Relaxed structures: InAs0.75P0.25/In0.8125Al0.0625Ga0.125As on InAs0.625P0.375(001)

Each layer is strained to the substrate's lattice, and an alloy is one quasirandom cell.

Bulk In0.8125Al0.0625Ga0.125As, strained in its (001) plane (1 Al, 16 As, 2 Ga and 13 In atoms), relaxed in r2SCAN+rVV10:
32
Lattice="8.5008 0 0 0 8.5008 0 0 0 11.9889" pbc="T T T"
In 4.289 0.031 0.748
In 8.459 0.039 0.75
Ga 4.292 4.211 0.747
In 8.467 4.215 0.752
As 2.227 4.233 2.131
As 2.123 0.005 2.219
As 6.28 4.15 2.249
As 6.373 0.099 2.338
In 2.141 2.143 3.717
Al 6.355 2.142 3.717
In 2.145 6.35 3.717
In 6.359 6.355 3.72
As 8.397 2.14 5.123
As 4.351 2.125 5.153
As 8.492 6.369 5.244
As 4.261 6.377 5.274
In 8.46 0.044 6.744
In 4.288 4.211 6.744
In 8.462 4.213 6.737
In 4.285 0.042 6.751
As 2.132 0.009 8.244
As 2.124 4.241 8.214
As 6.376 4.153 8.331
As 6.361 0.104 8.361
In 2.144 2.143 9.766
Ga 6.357 2.148 9.772
In 2.15 6.357 9.77
In 6.358 6.362 9.772
As 8.402 2.128 11.154
As 4.347 2.218 11.241
As 8.495 6.378 11.268
As 4.266 6.274 11.354

A superlattice of the two layers (2 Al, 42 As, 3 Ga, 43 In and 6 P atoms), relaxed in r2SCAN:
96
Lattice="8.5008 0 0 0 8.5008 0 0 0 36.1752" pbc="T T T"
In 4.262 0.023 0.727
In 8.489 0.01 0.69
In 4.304 4.231 0.779
In 8.446 4.245 0.781
As 2.12 0.01 2.247
As 2.129 4.241 2.264
P 6.371 4.261 2.281
As 6.382 8.491 2.26
In 6.377 2.163 3.739
In 2.124 2.123 3.807
In 6.338 6.339 3.777
In 2.168 6.378 3.806
As 4.275 2.128 5.307
As 8.476 2.13 5.309
P 4.268 6.37 5.292
As 8.489 6.37 5.29
In 4.294 4.294 6.804
In 8.457 4.256 6.842
In 4.299 8.455 6.794
In 8.451 8.494 6.831
As 2.132 4.256 8.313
P 6.368 4.257 8.315
As 2.133 8.494 8.307
P 6.367 8.492 8.309
In 2.126 2.126 9.847
In 6.373 2.12 9.758
In 6.379 6.379 9.765
In 2.121 6.373 9.854
As 4.276 2.128 11.343
As 4.278 6.37 11.336
As 8.474 2.119 11.362
As 8.473 6.38 11.355
In 4.301 4.252 12.884
In 8.449 4.259 12.903
In 4.262 8.495 12.866
In 8.491 8.49 12.92
As 2.135 4.271 14.376
P 6.364 4.26 14.389
As 2.157 8.474 14.435
As 6.346 8.485 14.449
In 2.153 2.148 15.908
In 6.347 2.19 15.883
In 6.309 6.302 15.933
In 2.197 6.342 15.997
As 8.494 2.135 17.381
As 8.477 6.364 17.415
As 4.257 2.234 17.482
P 4.281 6.254 17.518
In 8.466 0.013 18.913
In 8.483 4.237 18.938
Ga 4.268 4.275 18.902
In 4.279 8.466 18.878
As 2.232 4.272 20.322
As 6.268 4.163 20.397
As 2.132 8.478 20.382
As 6.362 0.093 20.479
In 2.151 2.139 21.855
Al 6.344 2.143 21.858
In 2.145 6.361 21.924
In 6.358 6.359 21.884
As 4.352 2.126 23.312
As 8.397 2.14 23.262
As 8.481 6.373 23.423
As 4.273 6.381 23.457
In 4.288 0.05 24.924
In 8.456 0.055 24.907
In 4.29 4.207 24.915
In 8.459 4.205 24.898
As 2.129 0.011 26.41
As 2.121 4.239 26.382
As 6.364 0.109 26.532
As 6.378 4.152 26.504
In 2.142 2.141 27.937
Ga 6.359 2.148 27.948
In 2.148 6.359 27.941
In 6.362 6.366 27.945
As 8.402 2.126 29.33
As 4.348 2.214 29.411
As 8.496 6.383 29.449
As 4.267 6.28 29.53
In 4.289 0.036 30.924
In 8.46 0.045 30.927
Ga 4.297 4.207 30.904
In 8.463 4.213 30.914
As 2.229 4.217 32.279
As 2.125 0.022 32.403
As 6.278 4.147 32.417
As 6.373 0.105 32.522
Al 6.357 2.149 33.905
In 2.141 2.16 33.912
In 2.15 6.332 33.851
In 6.355 6.35 33.892
As 8.394 2.165 35.327
As 4.356 2.144 35.353
As 0.011 6.341 35.381
As 4.242 6.361 35.429
